Relaxed structures from a DFT study of interstitial O at the coincidence interface of tetragonal MoSi2(110) with Ti-terminated TiN(111)

They can include metastable forms and reference structures, such as a clean host or a free molecule. Learned potentials proposed many of the starting structures, and made any amorphous part.

A periodic cell (Mo24N27OSi48Ti36), relaxed in r2SCAN with the first 30 atoms held:
136
Lattice="9.0347 0 0 4.4959 7.8367 0 1.122 0.6498 23.1592" pbc="T T T"
N 4.575 0.824 18.735
N 7.619 0.826 18.731
N 10.599 6.022 18.735
N 1.582 0.815 18.808
N 3.077 3.427 18.798
N 6.093 3.426 18.796
N 9.101 3.43 18.808
N 4.576 6.045 18.796
N 7.597 6.046 18.795
Ti 10.593 7.781 19.708
Ti 4.598 2.538 19.904
Ti 7.581 2.529 19.942
Ti 9.111 5.201 19.949
Ti 12.098 5.189 19.904
Ti 7.618 7.779 19.949
Ti 13.574 7.781 19.942
Ti 10.602 2.553 20.034
Ti 6.102 5.18 20.008
Si 3.794 1.314 22.154
Si 8.425 1.292 22.162
Si 6.063 2.586 22.18
Si 10.635 5.101 22.154
Si 12.868 6.437 22.18
Si 8.304 6.455 22.191
Mo 10.596 7.782 22.228
Mo 3.839 3.869 22.322
Mo 8.341 3.868 22.303
Mo 6.079 7.775 22.303
Si 10.629 2.568 22.502
Si 6.068 5.16 22.481
Mo 3.844 1.258 1.338
Si 6.101 2.571 1.343
Si 8.348 3.878 1.34
Mo 10.604 5.188 1.338
Si 3.83 6.492 1.343
Si 8.357 6.495 1.294
Si 6.08 7.79 1.341
Si 10.589 7.789 1.287
Mo 8.343 1.255 1.38
Si 1.605 2.586 1.411
Si 3.813 3.865 1.404
Mo 6.106 5.192 1.377
Si 2.729 0.621 3.604
Si 7.231 0.62 3.616
Si 4.957 1.912 3.604
Si 9.468 1.916 3.621
Mo 2.708 3.234 3.625
Mo 7.224 3.232 3.618
Si 4.982 4.552 3.63
Si 9.489 4.554 3.606
Si 7.209 5.841 3.624
Si 11.716 5.843 3.605
Mo 4.953 7.151 3.62
Mo 9.469 7.15 3.607
Mo 3.838 1.283 5.869
Mo 8.353 1.282 5.869
Si 6.11 2.604 5.878
Si 10.627 2.598 5.867
Si 3.83 3.897 5.869
Si 8.333 3.894 5.873
Mo 6.091 5.202 5.887
Mo 10.606 5.202 5.873
Si 8.35 6.512 5.867
Si 12.878 6.51 5.886
Si 6.067 7.797 5.883
Si 10.577 7.8 5.86
Si 2.716 0.636 8.148
Si 7.246 0.648 8.096
Si 4.94 1.945 8.102
Si 9.457 1.928 8.079
Mo 2.714 3.256 8.106
Si 9.479 4.565 8.147
Si 11.73 5.86 8.149
Mo 9.456 7.161 8.121
Mo 7.218 3.259 8.154
Si 4.968 4.56 8.204
Si 7.204 5.859 8.197
Mo 4.954 7.166 8.159
Si 10.604 2.56 10.154
Si 10.618 7.801 10.203
Mo 3.86 1.296 10.346
Mo 8.35 1.284 10.341
Si 6.115 2.473 10.327
Mo 10.605 5.22 10.347
Mo 6.086 5.264 10.407
Si 8.491 3.834 10.496
Si 3.692 3.853 10.484
Si 8.384 6.535 10.488
Si 12.852 6.551 10.496
Si 6.057 7.865 10.517
O 6.103 3.489 11.755
Ti 10.618 2.562 12.639
Ti 9.071 5.173 12.73
Ti 12.133 5.17 12.738
Ti 7.565 7.74 12.732
Ti 10.581 7.746 12.677
Ti 4.551 2.548 12.785
Ti 7.637 2.548 12.786
Ti 13.629 7.747 12.771
Ti 6.087 5.125 12.972
N 3.057 1.665 13.888
N 6.095 1.677 13.867
N 9.135 1.672 13.895
N 10.605 4.292 13.873
N 6.085 6.912 13.937
N 9.08 6.901 13.89
N 12.111 6.9 13.889
N 4.558 4.278 13.958
N 7.622 4.279 13.952
Ti 10.601 6.037 15.041
Ti 1.581 0.805 15.091
Ti 4.596 0.8 15.057
Ti 7.596 0.798 15.063
Ti 3.073 3.419 15.1
Ti 9.11 3.417 15.108
Ti 4.56 6.04 15.137
Ti 7.606 6.045 15.135
Ti 6.088 3.4 15.153
N 4.567 2.55 16.345
N 7.62 2.549 16.345
N 10.61 2.551 16.349
N 9.107 5.151 16.34
N 12.099 5.15 16.34
N 7.575 7.786 16.347
N 10.594 7.772 16.303
N 13.618 7.788 16.347
N 6.09 5.167 16.381
Ti 6.101 1.703 17.546
Ti 9.077 6.899 17.539
Ti 12.119 6.905 17.538
Ti 3.084 1.685 17.581
Ti 9.105 1.682 17.588
Ti 4.593 4.301 17.621
Ti 7.589 4.296 17.636
Ti 10.608 4.299 17.581
Ti 6.079 6.903 17.636

A periodic cell (Mo24N27OSi48Ti36), relaxed in r2SCAN with the first 30 atoms held:
136
Lattice="9.0347 0 0 4.4959 7.8367 0 1.122 0.6498 23.1592" pbc="T T T"
N 4.575 0.824 18.735
N 7.619 0.826 18.731
N 10.599 6.022 18.735
N 1.582 0.815 18.808
N 3.077 3.427 18.798
N 6.093 3.426 18.796
N 9.101 3.43 18.808
N 4.576 6.045 18.796
N 7.597 6.046 18.795
Ti 10.593 7.781 19.708
Ti 4.598 2.538 19.904
Ti 7.581 2.529 19.942
Ti 9.111 5.201 19.949
Ti 12.098 5.189 19.904
Ti 7.618 7.779 19.949
Ti 13.574 7.781 19.942
Ti 10.602 2.553 20.034
Ti 6.102 5.18 20.008
Si 3.794 1.314 22.154
Si 8.425 1.292 22.162
Si 6.063 2.586 22.18
Si 10.635 5.101 22.154
Si 12.868 6.437 22.18
Si 8.304 6.455 22.191
Mo 10.596 7.782 22.228
Mo 3.839 3.869 22.322
Mo 8.341 3.868 22.303
Mo 6.079 7.775 22.303
Si 10.629 2.568 22.502
Si 6.068 5.16 22.481
Mo 3.838 1.244 1.332
Si 6.094 2.557 1.34
Si 8.342 3.864 1.34
Mo 10.597 5.174 1.332
Si 3.823 6.478 1.34
Si 8.351 6.482 1.292
Si 6.075 7.777 1.341
Si 10.584 7.775 1.286
Mo 8.337 1.242 1.376
Si 1.6 2.572 1.411
Si 3.808 3.851 1.402
Mo 6.1 5.178 1.374
Si 2.719 0.596 3.603
Si 7.219 0.594 3.609
Si 4.945 1.886 3.602
Si 9.458 1.891 3.617
Mo 2.695 3.207 3.617
Mo 7.21 3.206 3.612
Si 4.969 4.524 3.627
Si 9.477 4.526 3.603
Si 7.198 5.815 3.618
Si 11.704 5.815 3.602
Mo 4.941 7.123 3.612
Mo 9.458 7.123 3.597
Mo 3.818 1.247 5.862
Mo 8.338 1.242 5.854
Si 6.087 2.559 5.876
Si 10.609 2.558 5.862
Si 3.811 3.853 5.869
Si 8.315 3.851 5.874
Mo 6.069 5.161 5.879
Mo 10.589 5.156 5.862
Si 8.331 6.471 5.852
Si 12.856 6.472 5.876
Si 6.05 7.761 5.874
Si 10.561 7.763 5.852
Si 2.696 0.584 8.133
Si 7.226 0.599 8.076
Si 4.938 1.891 8.14
Si 9.436 1.878 8.077
Mo 2.691 3.205 8.114
Mo 7.191 3.199 8.134
Si 9.455 4.513 8.133
Si 11.704 5.808 8.14
Mo 4.925 7.111 8.134
Mo 9.45 7.119 8.077
Si 4.932 4.503 8.177
Si 7.179 5.804 8.179
Si 10.575 2.539 10.166
Si 10.587 7.779 10.169
Mo 8.317 1.231 10.319
Mo 3.82 1.211 10.353
Mo 6.052 5.151 10.381
Mo 10.558 5.177 10.353
Si 8.376 6.498 10.366
Si 6.109 2.526 10.486
Si 8.395 3.746 10.475
Si 3.755 3.821 10.487
Si 12.838 6.508 10.487
Si 5.999 7.883 10.476
O 7.532 6.008 11.83
Ti 10.627 2.568 12.65
Ti 4.613 2.6 12.729
Ti 12.158 5.173 12.729
Ti 10.609 7.79 12.659
Ti 7.599 2.578 12.769
Ti 9.139 5.155 12.785
Ti 7.591 7.828 12.784
Ti 13.625 7.774 12.769
Ti 6.117 5.189 12.99
N 3.093 1.723 13.894
N 6.1 1.701 13.883
N 9.125 1.698 13.884
N 4.58 4.298 13.943
N 10.641 4.29 13.894
N 9.102 6.918 13.878
N 12.118 6.91 13.883
N 7.627 4.289 13.963
N 6.089 6.947 13.963
Ti 7.609 0.821 15.047
Ti 1.582 0.831 15.114
Ti 4.619 0.824 15.057
Ti 3.095 3.438 15.081
Ti 6.091 3.412 15.141
Ti 9.116 3.424 15.113
Ti 4.563 6.05 15.142
Ti 10.62 6.061 15.058
Ti 7.617 6.058 15.159
N 4.579 2.564 16.349
N 7.623 2.56 16.343
N 9.117 5.16 16.347
N 12.109 5.16 16.349
N 7.585 7.804 16.347
N 10.604 7.788 16.306
N 13.622 7.803 16.343
N 10.617 2.562 16.352
N 6.095 5.176 16.384
Ti 6.104 1.703 17.536
Ti 12.121 6.913 17.535
Ti 3.09 1.692 17.58
Ti 9.105 1.686 17.594
Ti 4.597 4.308 17.623
Ti 7.592 4.302 17.638
Ti 10.613 4.302 17.58
Ti 6.083 6.909 17.638
Ti 9.076 6.902 17.551

A periodic cell (Mo24N27OSi48Ti36), relaxed in r2SCAN with the first 30 atoms held:
136
Lattice="9.0347 0 0 4.4959 7.8367 0 1.122 0.6498 23.1592" pbc="T T T"
N 4.575 0.824 18.735
N 7.619 0.826 18.731
N 10.599 6.022 18.735
N 1.582 0.815 18.808
N 3.077 3.427 18.798
N 6.093 3.426 18.796
N 9.101 3.43 18.808
N 4.576 6.045 18.796
N 7.597 6.046 18.795
Ti 10.593 7.781 19.708
Ti 4.598 2.538 19.904
Ti 7.581 2.529 19.942
Ti 9.111 5.201 19.949
Ti 12.098 5.189 19.904
Ti 7.618 7.779 19.949
Ti 13.574 7.781 19.942
Ti 10.602 2.553 20.034
Ti 6.102 5.18 20.008
Si 3.794 1.314 22.154
Si 8.425 1.292 22.162
Si 6.063 2.586 22.18
Si 10.635 5.101 22.154
Si 12.868 6.437 22.18
Si 8.304 6.455 22.191
Mo 10.596 7.782 22.228
Mo 3.839 3.869 22.322
Mo 8.341 3.868 22.303
Mo 6.079 7.775 22.303
Si 10.629 2.568 22.502
Si 6.068 5.16 22.481
Mo 3.857 1.256 1.332
Si 6.113 2.568 1.341
Si 8.36 3.875 1.336
Mo 10.616 5.185 1.332
Si 3.842 6.489 1.341
Si 8.368 6.492 1.291
Si 6.094 7.788 1.337
Si 10.601 7.785 1.283
Mo 8.355 1.252 1.376
Si 1.618 2.583 1.407
Si 3.826 3.862 1.401
Mo 6.118 5.189 1.371
Si 2.756 0.616 3.599
Si 7.253 0.614 3.606
Si 4.981 1.906 3.599
Si 9.493 1.911 3.61
Mo 2.733 3.228 3.615
Mo 7.247 3.226 3.61
Si 5.007 4.546 3.624
Si 9.513 4.548 3.599
Si 7.234 5.835 3.614
Si 11.739 5.837 3.599
Mo 4.977 7.146 3.61
Mo 9.493 7.144 3.597
Mo 8.391 1.273 5.85
Mo 3.875 1.276 5.861
Si 6.141 2.594 5.874
Si 10.67 2.593 5.85
Si 3.867 3.885 5.861
Si 8.368 3.887 5.864
Mo 6.125 5.193 5.874
Mo 10.642 5.191 5.861
Si 8.384 6.502 5.859
Si 12.913 6.501 5.874
Si 6.108 7.789 5.864
Si 10.609 7.79 5.85
Si 9.528 1.932 8.016
Si 2.764 0.621 8.144
Si 7.297 0.639 8.067
Si 5.001 1.928 8.13
Mo 2.765 3.247 8.106
Mo 7.27 3.243 8.13
Si 9.522 4.553 8.144
Si 11.768 5.843 8.13
Mo 9.492 7.144 8.102
Mo 5.003 7.157 8.13
Si 5.016 4.551 8.183
Si 7.247 5.843 8.189
Si 10.633 2.571 10.143
Si 10.642 7.81 10.163
Mo 3.895 1.271 10.347
Mo 8.401 1.279 10.261
Mo 10.648 5.211 10.347
Si 6.117 2.624 10.389
Mo 6.146 5.205 10.424
Si 12.927 6.465 10.389
Si 3.795 3.844 10.518
Si 8.447 3.826 10.509
Si 8.429 6.528 10.492
Si 6.094 7.887 10.508
O 7.545 0.783 12.022
Ti 10.618 2.563 12.634
Ti 4.602 2.565 12.744
Ti 7.561 2.591 12.719
Ti 9.037 5.164 12.746
Ti 12.122 5.18 12.744
Ti 7.549 7.734 12.745
Ti 10.455 7.701 12.72
Ti 13.616 7.735 12.72
Ti 6.069 5.162 12.967
N 3.067 1.677 13.871
N 6.06 1.685 13.93
N 9.111 1.69 13.882
N 4.55 4.281 13.946
N 10.588 4.291 13.871
N 9.034 6.878 13.947
N 12.084 6.883 13.931
N 7.586 4.288 13.963
N 6.067 6.912 13.962
Ti 1.567 0.802 15.102
Ti 4.557 0.799 15.078
Ti 7.581 0.804 15.078
Ti 3.066 3.421 15.083
Ti 9.083 3.425 15.101
Ti 7.592 6.043 15.138
Ti 10.568 6.019 15.077
Ti 6.066 3.415 15.15
Ti 4.553 6.028 15.151
N 4.559 2.554 16.342
N 7.608 2.554 16.34
N 10.599 2.552 16.338
N 12.091 5.147 16.342
N 10.58 7.774 16.309
N 13.609 7.793 16.34
N 9.096 5.143 16.355
N 6.073 5.163 16.392
N 7.56 7.794 16.355
Ti 6.096 1.702 17.548
Ti 12.117 6.906 17.547
Ti 3.078 1.689 17.584
Ti 9.098 1.682 17.589
Ti 4.582 4.3 17.629
Ti 7.585 4.296 17.632
Ti 10.605 4.294 17.584
Ti 6.074 6.906 17.633
Ti 9.071 6.899 17.551

A periodic cell (Mo24N27OSi48Ti36), relaxed in r2SCAN with the first 30 atoms held:
136
Lattice="9.0347 0 0 4.4959 7.8367 0 1.122 0.6498 23.1592" pbc="T T T"
N 4.575 0.824 18.735
N 7.619 0.826 18.731
N 10.599 6.022 18.735
N 1.582 0.815 18.808
N 3.077 3.427 18.798
N 6.093 3.426 18.796
N 9.101 3.43 18.808
N 4.576 6.045 18.796
N 7.597 6.046 18.795
Ti 10.593 7.781 19.708
Ti 4.598 2.538 19.904
Ti 7.581 2.529 19.942
Ti 9.111 5.201 19.949
Ti 12.098 5.189 19.904
Ti 7.618 7.779 19.949
Ti 13.574 7.781 19.942
Ti 10.602 2.553 20.034
Ti 6.102 5.18 20.008
Si 3.794 1.314 22.154
Si 8.425 1.292 22.162
Si 6.063 2.586 22.18
Si 10.635 5.101 22.154
Si 12.868 6.437 22.18
Si 8.304 6.455 22.191
Mo 10.596 7.782 22.228
Mo 3.839 3.869 22.322
Mo 8.341 3.868 22.303
Mo 6.079 7.775 22.303
Si 10.629 2.568 22.502
Si 6.068 5.16 22.481
Mo 3.833 1.256 1.335
Si 6.09 2.569 1.34
Si 8.336 3.876 1.339
Mo 10.592 5.186 1.335
Si 3.819 6.49 1.34
Si 8.346 6.494 1.292
Si 6.07 7.789 1.341
Si 10.579 7.787 1.286
Mo 8.332 1.254 1.377
Si 1.595 2.585 1.41
Si 3.802 3.863 1.402
Mo 6.095 5.19 1.376
Si 2.708 0.619 3.604
Si 7.21 0.618 3.611
Si 4.934 1.909 3.6
Si 9.447 1.914 3.618
Mo 2.686 3.231 3.621
Mo 7.201 3.229 3.613
Si 4.96 4.548 3.627
Si 9.467 4.55 3.602
Si 7.186 5.838 3.62
Si 11.696 5.84 3.598
Mo 4.931 7.149 3.616
Mo 9.447 7.147 3.601
Mo 3.805 1.279 5.867
Mo 8.322 1.279 5.862
Si 6.071 2.596 5.866
Si 10.597 2.593 5.865
Si 3.797 3.89 5.871
Si 8.296 3.886 5.869
Mo 6.057 5.195 5.881
Mo 10.575 5.196 5.862
Si 8.315 6.509 5.854
Si 12.847 6.507 5.88
Si 6.036 7.794 5.88
Si 10.546 7.798 5.851
Si 2.672 0.628 8.144
Si 7.208 0.643 8.082
Si 4.914 1.937 8.136
Si 9.419 1.924 8.084
Mo 2.673 3.25 8.113
Mo 7.173 3.251 8.143
Si 9.446 4.575 8.092
Si 11.685 5.853 8.142
Mo 4.909 7.162 8.147
Mo 9.419 7.158 8.1
Si 4.919 4.556 8.19
Si 7.162 5.85 8.192
Si 10.58 2.556 10.184
Si 10.58 7.805 10.177
Mo 3.797 1.279 10.341
Mo 8.306 1.279 10.334
Si 8.428 3.794 10.311
Mo 10.539 5.193 10.338
Mo 5.98 5.239 10.384
Si 8.371 6.586 10.438
Si 6.035 2.477 10.451
Si 3.717 3.85 10.512
Si 12.804 6.536 10.48
Si 6.006 7.873 10.515
O 7.529 4.327 11.691
Ti 10.65 2.546 12.657
Ti 4.608 2.594 12.731
Ti 12.167 5.176 12.735
Ti 7.57 7.765 12.731
Ti 10.604 7.757 12.667
Ti 7.591 2.568 12.786
Ti 9.096 5.176 12.787
Ti 13.632 7.745 12.767
Ti 6.167 5.128 12.945
N 3.105 1.677 13.873
N 6.112 1.677 13.878
N 9.124 1.679 13.882
N 4.601 4.294 13.94
N 10.629 4.293 13.877
N 6.102 6.904 13.936
N 9.106 6.907 13.884
N 12.124 6.901 13.89
N 7.646 4.278 14.075
Ti 4.609 0.81 15.039
Ti 1.596 0.809 15.097
Ti 7.616 0.8 15.066
Ti 3.096 3.423 15.084
Ti 9.132 3.411 15.123
Ti 4.582 6.037 15.122
Ti 10.629 6.042 15.059
Ti 6.094 3.402 15.154
Ti 7.62 6.059 15.157
N 7.628 2.546 16.35
N 4.579 2.555 16.341
N 10.625 2.551 16.345
N 12.115 5.152 16.339
N 7.585 7.795 16.344
N 10.602 7.778 16.301
N 13.628 7.79 16.341
N 6.095 5.172 16.386
N 9.123 5.154 16.35
Ti 6.104 1.7 17.548
Ti 9.082 6.9 17.549
Ti 12.125 6.906 17.547
Ti 3.091 1.686 17.574
Ti 9.109 1.681 17.597
Ti 4.595 4.306 17.623
Ti 7.594 4.297 17.637
Ti 10.615 4.3 17.589
Ti 6.08 6.905 17.638

A periodic cell (Mo24N27OSi48Ti36), relaxed in r2SCAN with the first 30 atoms held:
136
Lattice="9.0347 0 0 4.4959 7.8367 0 1.122 0.6498 23.1592" pbc="T T T"
N 4.575 0.824 18.735
N 7.619 0.826 18.731
N 10.599 6.022 18.735
N 1.582 0.815 18.808
N 3.077 3.427 18.798
N 6.093 3.426 18.796
N 9.101 3.43 18.808
N 4.576 6.045 18.796
N 7.597 6.046 18.795
Ti 10.593 7.781 19.708
Ti 4.598 2.538 19.904
Ti 7.581 2.529 19.942
Ti 9.111 5.201 19.949
Ti 12.098 5.189 19.904
Ti 7.618 7.779 19.949
Ti 13.574 7.781 19.942
Ti 10.602 2.553 20.034
Ti 6.102 5.18 20.008
Si 3.794 1.314 22.154
Si 8.425 1.292 22.162
Si 6.063 2.586 22.18
Si 10.635 5.101 22.154
Si 12.868 6.437 22.18
Si 8.304 6.455 22.191
Mo 10.596 7.782 22.228
Mo 3.839 3.869 22.322
Mo 8.341 3.868 22.303
Mo 6.079 7.775 22.303
Si 10.629 2.568 22.502
Si 6.068 5.16 22.481
Mo 3.843 1.231 1.334
Si 6.099 2.543 1.338
Si 8.346 3.85 1.34
Mo 10.602 5.16 1.333
Si 3.83 6.465 1.338
Si 8.356 6.468 1.29
Si 6.08 7.763 1.339
Si 10.589 7.762 1.285
Mo 8.342 1.228 1.375
Si 1.606 2.558 1.409
Si 3.813 3.837 1.401
Mo 6.105 5.165 1.375
Si 2.731 0.569 3.6
Si 7.23 0.567 3.607
Si 4.956 1.859 3.601
Si 9.468 1.863 3.615
Mo 2.707 3.18 3.619
Mo 7.222 3.177 3.612
Si 4.981 4.496 3.623
Si 9.486 4.498 3.598
Si 7.208 5.787 3.619
Si 11.716 5.789 3.598
Mo 4.952 7.098 3.611
Mo 9.469 7.095 3.598
Si 10.572 7.721 5.848
Mo 3.839 1.203 5.863
Mo 8.354 1.198 5.858
Si 6.103 2.522 5.877
Si 10.628 2.517 5.862
Si 3.831 3.812 5.868
Si 8.327 3.809 5.869
Mo 6.086 5.124 5.875
Mo 10.603 5.12 5.86
Si 8.349 6.433 5.855
Si 12.878 6.429 5.872
Si 6.07 7.721 5.867
Si 2.715 0.536 8.143
Si 7.256 0.55 8.064
Si 4.964 1.837 8.144
Si 9.457 1.827 8.075
Mo 2.721 3.144 8.101
Mo 7.217 3.149 8.135
Si 9.462 4.45 8.109
Si 11.723 5.743 8.111
Mo 4.955 7.058 8.147
Mo 9.447 7.059 8.107
Si 4.969 4.447 8.197
Si 7.194 5.744 8.169
Si 10.617 7.782 10.133
Si 10.59 2.477 10.15
Mo 8.338 1.169 10.324
Mo 10.6 5.051 10.275
Mo 3.852 1.168 10.355
Mo 6.084 5.074 10.421
Si 8.274 6.436 10.396
Si 12.918 6.445 10.402
Si 6.125 2.467 10.515
Si 3.751 3.734 10.511
Si 8.401 3.723 10.502
Si 6.05 7.79 10.525
O 10.626 6.121 11.998
Ti 10.633 2.576 12.641
Ti 9.05 5.189 12.659
Ti 12.182 5.177 12.685
Ti 7.598 7.766 12.741
Ti 10.58 7.94 12.701
Ti 4.619 2.612 12.757
Ti 7.586 2.607 12.786
Ti 13.609 7.78 12.775
Ti 6.095 5.199 12.961
N 3.091 1.709 13.875
N 9.119 1.714 13.878
N 10.614 4.307 13.876
N 9.087 6.942 13.921
N 12.124 6.944 13.924
N 6.088 6.953 13.94
N 6.102 1.75 13.952
N 4.583 4.317 13.964
N 7.614 4.32 13.954
Ti 1.584 0.836 15.089
Ti 4.599 0.862 15.08
Ti 7.609 0.856 15.09
Ti 3.093 3.449 15.096
Ti 6.091 3.434 15.138
Ti 9.103 3.446 15.1
Ti 7.599 6.071 15.146
Ti 10.61 6.066 15.059
Ti 4.581 6.065 15.15
N 10.613 2.572 16.338
N 9.11 5.169 16.336
N 12.104 5.168 16.336
N 7.577 7.809 16.343
N 10.597 7.796 16.308
N 13.624 7.812 16.344
N 4.57 2.575 16.354
N 7.626 2.577 16.354
N 6.095 5.193 16.39
Ti 6.103 1.71 17.55
Ti 9.078 6.906 17.547
Ti 12.121 6.913 17.546
Ti 3.083 1.695 17.584
Ti 9.111 1.692 17.594
Ti 4.592 4.311 17.618
Ti 7.592 4.306 17.632
Ti 10.61 4.309 17.579
Ti 6.08 6.919 17.64

A periodic cell (Mo24N27OSi48Ti36), relaxed in r2SCAN with the first 30 atoms held:
136
Lattice="9.0347 0 0 4.4959 7.8367 0 1.122 0.6498 23.1592" pbc="T T T"
N 4.575 0.824 18.735
N 7.619 0.826 18.731
N 10.599 6.022 18.735
N 1.582 0.815 18.808
N 3.077 3.427 18.798
N 6.093 3.426 18.796
N 9.101 3.43 18.808
N 4.576 6.045 18.796
N 7.597 6.046 18.795
Ti 10.593 7.781 19.708
Ti 4.598 2.538 19.904
Ti 7.581 2.529 19.942
Ti 9.111 5.201 19.949
Ti 12.098 5.189 19.904
Ti 7.618 7.779 19.949
Ti 13.574 7.781 19.942
Ti 10.602 2.553 20.034
Ti 6.102 5.18 20.008
Si 3.794 1.314 22.154
Si 8.425 1.292 22.162
Si 6.063 2.586 22.18
Si 10.635 5.101 22.154
Si 12.868 6.437 22.18
Si 8.304 6.455 22.191
Mo 10.596 7.782 22.228
Mo 3.839 3.869 22.322
Mo 8.341 3.868 22.303
Mo 6.079 7.775 22.303
Si 10.629 2.568 22.502
Si 6.068 5.16 22.481
Mo 3.856 1.255 1.33
Si 6.112 2.567 1.34
Si 8.36 3.874 1.336
Mo 10.615 5.184 1.33
Si 3.841 6.488 1.34
Si 8.368 6.492 1.292
Si 6.093 7.787 1.336
Si 10.601 7.785 1.284
Mo 8.354 1.251 1.376
Si 1.617 2.582 1.407
Si 3.825 3.861 1.401
Mo 6.117 5.189 1.37
Si 2.753 0.615 3.6
Si 7.253 0.613 3.61
Si 4.979 1.905 3.597
Si 9.491 1.91 3.611
Mo 2.73 3.226 3.613
Mo 7.245 3.226 3.608
Si 5.004 4.544 3.622
Si 9.511 4.546 3.6
Si 7.233 5.835 3.615
Si 11.738 5.835 3.597
Mo 4.976 7.143 3.608
Mo 9.492 7.143 3.593
Mo 8.387 1.271 5.849
Si 10.611 7.791 5.847
Mo 3.875 1.271 5.856
Si 6.141 2.591 5.871
Si 10.658 2.586 5.856
Si 3.865 3.884 5.856
Si 8.368 3.881 5.868
Mo 6.125 5.193 5.872
Mo 10.638 5.193 5.856
Si 8.386 6.502 5.854
Si 12.91 6.502 5.871
Si 6.103 7.792 5.868
Si 2.76 0.623 8.136
Si 7.289 0.635 8.078
Si 5.001 1.928 8.122
Si 9.5 1.915 8.066
Mo 2.743 3.234 8.071
Mo 7.269 3.241 8.126
Si 9.522 4.548 8.136
Si 11.769 5.843 8.122
Mo 5.001 7.157 8.126
Mo 9.504 7.15 8.105
Si 5.014 4.549 8.178
Si 7.263 5.852 8.162
Si 10.637 2.573 10.151
Si 10.651 7.814 10.186
Mo 3.886 1.303 10.345
Mo 8.395 1.275 10.315
Si 3.792 3.842 10.349
Mo 10.672 5.187 10.345
Si 6.194 2.511 10.429
Mo 6.164 5.215 10.36
Si 8.416 6.52 10.447
Si 12.867 6.588 10.429
Si 8.428 3.822 10.509
Si 6.082 7.871 10.509
O 4.651 4.34 11.765
Ti 10.588 2.545 12.642
Ti 9.04 5.172 12.723
Ti 7.557 7.734 12.723
Ti 10.544 7.753 12.674
Ti 4.581 2.558 12.798
Ti 7.588 2.577 12.765
Ti 12.105 5.165 12.799
Ti 13.618 7.765 12.765
Ti 6.016 5.131 12.965
N 3.061 1.67 13.882
N 6.079 1.671 13.878
N 9.093 1.68 13.879
N 7.581 4.291 13.938
N 10.579 4.289 13.882
N 6.067 6.906 13.938
N 9.063 6.895 13.891
N 12.082 6.907 13.879
N 4.536 4.273 14.098
Ti 1.562 0.81 15.094
Ti 4.581 0.798 15.06
Ti 7.581 0.805 15.054
Ti 3.047 3.41 15.124
Ti 9.087 3.417 15.093
Ti 7.588 6.041 15.124
Ti 10.579 6.041 15.06
Ti 6.084 3.397 15.163
Ti 4.547 6.051 15.164
N 10.595 2.549 16.348
N 7.61 2.553 16.346
N 9.091 5.151 16.341
N 7.565 7.787 16.341
N 10.584 7.776 16.304
N 13.609 7.795 16.347
N 4.559 2.543 16.353
N 6.088 5.172 16.39
N 12.081 5.153 16.353
Ti 6.096 1.699 17.549
Ti 9.072 6.899 17.549
Ti 12.114 6.907 17.548
Ti 3.081 1.681 17.59
Ti 9.099 1.682 17.583
Ti 4.587 4.302 17.625
Ti 7.586 4.3 17.64
Ti 10.6 4.3 17.591
Ti 6.078 6.904 17.64
